Relaxed structures: Cs3SO4H

In Cs3SO4H, every S atom was replaced by Se or Te. Each began in the structure of Cs3SO4H, and the atoms and the lattice relaxed within its symmetry.

Cs3SO4H (P-43m), relaxed in AM05 (VASP):
{"group": "P-43m", "cell": {"a": 6.012}, "sites": [["Cs", "3c", 0, 0.5, 0.5], ["H", "1b", 0.5, 0.5, 0.5], ["O", "4e", 0.1435, 0.1435, 0.1435], ["S", "1a", 0, 0, 0]]}

Cs3SO4H (P-43m), relaxed in mBEEF (VASP):
{"group": "P-43m", "cell": {"a": 6.051}, "sites": [["Cs", "3c", 0, 0.5, 0.5], ["H", "1b", 0.5, 0.5, 0.5], ["O", "4e", 0.1407, 0.1407, 0.1407], ["S", "1a", 0, 0, 0]]}

Cs3SO4H (P-43m), relaxed in B1WC (VASP):
{"group": "P-43m", "cell": {"a": 5.921}, "sites": [["Cs", "3c", 0, 0.5, 0.5], ["H", "1b", 0.5, 0.5, 0.5], ["O", "4e", 0.1442, 0.1442, 0.1442], ["S", "1a", 0, 0, 0]]}

Cs3SO4H (P-43m), relaxed in PBEsol+D3 (SIESTA):
{"group": "P-43m", "cell": {"a": 5.851}, "sites": [["Cs", "3c", 0, 0.5, 0.5], ["H", "1b", 0.5, 0.5, 0.5], ["O", "4e", 0.1494, 0.1494, 0.1494], ["S", "1a", 0, 0, 0]]}

Cs3SeO4H (P-43m), relaxed in PBEsol (our DFT code):
{"group": "P-43m", "cell": {"a": 6.057}, "sites": [["Cs", "3c", 0, 0.5, 0.5], ["H", "1b", 0.5, 0.5, 0.5], ["O", "4e", 0.1586, 0.1586, 0.1586], ["Se", "1a", 0, 0, 0]]}

Cs3SeO4H (P-43m), relaxed in AM05 (VASP):
{"group": "P-43m", "cell": {"a": 6.153}, "sites": [["Cs", "3c", 0, 0.5, 0.5], ["H", "1b", 0.5, 0.5, 0.5], ["O", "4e", 0.1568, 0.1568, 0.1568], ["Se", "1a", 0, 0, 0]]}

Cs3SeO4H (P-43m), relaxed in mBEEF (VASP):
{"group": "P-43m", "cell": {"a": 6.194}, "sites": [["Cs", "3c", 0, 0.5, 0.5], ["H", "1b", 0.5, 0.5, 0.5], ["O", "4e", 0.1544, 0.1544, 0.1544], ["Se", "1a", 0, 0, 0]]}

Cs3SeO4H (P-43m), relaxed in B1WC (VASP):
{"group": "P-43m", "cell": {"a": 6.057}, "sites": [["Cs", "3c", 0, 0.5, 0.5], ["H", "1b", 0.5, 0.5, 0.5], ["O", "4e", 0.1575, 0.1575, 0.1575], ["Se", "1a", 0, 0, 0]]}

Cs3SeO4H (P-43m), relaxed in PBEsol+D3 (SIESTA):
{"group": "P-43m", "cell": {"a": 6.002}, "sites": [["Cs", "3c", 0, 0.5, 0.5], ["H", "1b", 0.5, 0.5, 0.5], ["O", "4e", 0.1641, 0.1641, 0.1641], ["Se", "1a", 0, 0, 0]]}

Cs3TeO4H (P-43m), relaxed in PBEsol (our DFT code):
{"group": "P-43m", "cell": {"a": 6.189}, "sites": [["Cs", "3c", 0, 0.5, 0.5], ["H", "1b", 0.5, 0.5, 0.5], ["O", "4e", 0.1713, 0.1713, 0.1713], ["Te", "1a", 0, 0, 0]]}

Cs3TeO4H (P-43m), relaxed in r2SCAN (our DFT code):
{"group": "P-43m", "cell": {"a": 6.247}, "sites": [["Cs", "3c", 0, 0.5, 0.5], ["H", "1b", 0.5, 0.5, 0.5], ["O", "4e", 0.1687, 0.1687, 0.1687], ["Te", "1a", 0, 0, 0]]}

Cs3TeO4H (P-43m), relaxed in AM05 (VASP):
{"group": "P-43m", "cell": {"a": 6.287}, "sites": [["Cs", "3c", 0, 0.5, 0.5], ["H", "1b", 0.5, 0.5, 0.5], ["O", "4e", 0.1692, 0.1692, 0.1692], ["Te", "1a", 0, 0, 0]]}

Cs3TeO4H (P-43m), relaxed in mBEEF (VASP):
{"group": "P-43m", "cell": {"a": 6.33}, "sites": [["Cs", "3c", 0, 0.5, 0.5], ["H", "1b", 0.5, 0.5, 0.5], ["O", "4e", 0.1668, 0.1668, 0.1668], ["Te", "1a", 0, 0, 0]]}

Cs3TeO4H (P-43m), relaxed in B1WC (VASP):
{"group": "P-43m", "cell": {"a": 6.189}, "sites": [["Cs", "3c", 0, 0.5, 0.5], ["H", "1b", 0.5, 0.5, 0.5], ["O", "4e", 0.1696, 0.1696, 0.1696], ["Te", "1a", 0, 0, 0]]}

Cs3SeO4H (P-43m), held on the lattice of Cs3SO4H, relaxed in HSE06 (our DFT code):
{"group": "P-43m", "cell": {"a": 6.022}, "sites": [["Cs", "3c", 0, 0.5, 0.5], ["H", "1b", 0.5, 0.5, 0.5], ["O", "4e", 0.1573, 0.1573, 0.1573], ["Se", "1a", 0, 0, 0]]}

Cs3SeO4H (P-43m), held on the lattice of Cs3SO4H, relaxed in PBEsol (our DFT code):
{"group": "P-43m", "cell": {"a": 5.928}, "sites": [["Cs", "3c", 0, 0.5, 0.5], ["H", "1b", 0.5, 0.5, 0.5], ["O", "4e", 0.1616, 0.1616, 0.1616], ["Se", "1a", 0, 0, 0]]}

Cs3SeO4H (P-43m), held on the lattice of Cs3SO4H, relaxed in r2SCAN (our DFT code):
{"group": "P-43m", "cell": {"a": 5.983}, "sites": [["Cs", "3c", 0, 0.5, 0.5], ["H", "1b", 0.5, 0.5, 0.5], ["O", "4e", 0.1591, 0.1591, 0.1591], ["Se", "1a", 0, 0, 0]]}

Cs3SeO4H (P-43m), held on the lattice of Cs3SO4H, relaxed in AM05 (VASP):
{"group": "P-43m", "cell": {"a": 6.013}, "sites": [["Cs", "3c", 0, 0.5, 0.5], ["H", "1b", 0.5, 0.5, 0.5], ["O", "4e", 0.1601, 0.1601, 0.1601], ["Se", "1a", 0, 0, 0]]}

Cs3SeO4H (P-43m), held on the lattice of Cs3SO4H, relaxed in mBEEF (VASP):
{"group": "P-43m", "cell": {"a": 6.051}, "sites": [["Cs", "3c", 0, 0.5, 0.5], ["H", "1b", 0.5, 0.5, 0.5], ["O", "4e", 0.1576, 0.1576, 0.1576], ["Se", "1a", 0, 0, 0]]}

Cs3SeO4H (P-43m), held on the lattice of Cs3SO4H, relaxed in B1WC (VASP):
{"group": "P-43m", "cell": {"a": 5.921}, "sites": [["Cs", "3c", 0, 0.5, 0.5], ["H", "1b", 0.5, 0.5, 0.5], ["O", "4e", 0.1607, 0.1607, 0.1607], ["Se", "1a", 0, 0, 0]]}
